Relaxed structures from a DFT study of gaseous Ta(NtBu)(NMe2)3; name: (tert-butylimido)tris(dimethylamido)tantalum

They can include metastable forms and fragments. An ion may have rearranged or come apart. Learned potentials proposed many of the starting structures.

The cation of Ta(NtBu)(NMe2)3 (10 C, 27 H, 4 N and 1 Ta atoms, charge +1, doublet), relaxed in ωB97X-D3(BJ):
42
pbc="F F F"
Ta 0.312 0.42 0.487
C -1.924 -0.948 -2.468
C -1.333 -1.783 -1.306
C -2.453 -2.528 -0.564
C -0.272 -2.757 -1.839
N -0.733 -0.829 -0.434
H -2.676 -0.237 -2.096
H -2.408 -1.63 -3.184
H -1.133 -0.392 -2.992
H -2.953 -3.237 -1.24
H -3.204 -1.818 -0.185
H -2.043 -3.095 0.286
H 0.211 -3.296 -1.009
H -0.735 -3.5 -2.505
H 0.501 -2.219 -2.41
C 2.81 -1.075 -0.12
N 2.042 -0.399 0.924
C 2.672 -0.487 2.237
H 2.981 -2.131 0.148
H 2.265 -1.063 -1.077
H 3.788 -0.588 -0.27
H 2.058 0.01 3.001
H 3.667 -0.011 2.225
H 2.798 -1.541 2.536
C -0.418 3.085 -0.779
N 0.4 1.878 -0.843
C 1.321 1.869 -1.972
H -1.094 3.052 0.087
H -1.032 3.174 -1.692
H 0.219 3.983 -0.704
H 1.921 0.948 -1.983
H 0.761 1.928 -2.92
H 2.011 2.729 -1.921
C -1.942 0.679 2.669
N -0.663 0.994 2.053
C 0.111 2.042 2.714
H -2.441 -0.116 2.1
H -1.799 0.335 3.708
H -2.596 1.567 2.687
H 1.057 2.235 2.164
H -0.443 2.996 2.742
H 0.389 1.758 3.743

The anion of Ta(NtBu)(NMe2)3 (10 C, 27 H, 4 N and 1 Ta atoms, charge -1, doublet), relaxed in ωB97X-D3(BJ):
42
pbc="F F F"
Ta 0.082 -0.438 -0.388
C -0.796 1.156 3.044
C -1.566 1.337 1.72
C -1.401 2.792 1.236
C -3.061 1.053 1.964
N -1.061 0.442 0.729
H -0.896 0.115 3.391
H 0.275 1.353 2.878
H -1.164 1.833 3.838
H -0.334 3.004 1.059
H -1.928 2.924 0.277
H -1.795 3.524 1.966
H -3.495 1.733 2.721
H -3.618 1.169 1.02
H -3.191 0.013 2.307
C 0.077 1.47 -2.812
N 0.883 0.941 -1.739
C 1.933 1.872 -1.4
H 0.671 1.638 -3.742
H -0.394 2.449 -2.554
H -0.739 0.772 -3.06
H 1.531 2.881 -1.144
H 2.501 1.515 -0.528
H 2.654 2.028 -2.236
C -0.134 -3.034 -1.908
N -0.812 -2.189 -0.956
C -2.158 -2.624 -0.69
H -0.056 -4.086 -1.553
H 0.895 -2.675 -2.083
H -0.648 -3.063 -2.896
H -2.187 -3.658 -0.277
H -2.631 -1.95 0.038
H -2.788 -2.631 -1.609
C 2.337 -1.488 1.447
N 2.03 -0.977 0.134
C 3.182 -1.056 -0.731
H 2.669 -2.553 1.424
H 1.449 -1.432 2.097
H 3.154 -0.915 1.946
H 3.547 -2.104 -0.845
H 2.935 -0.673 -1.733
H 4.049 -0.467 -0.35
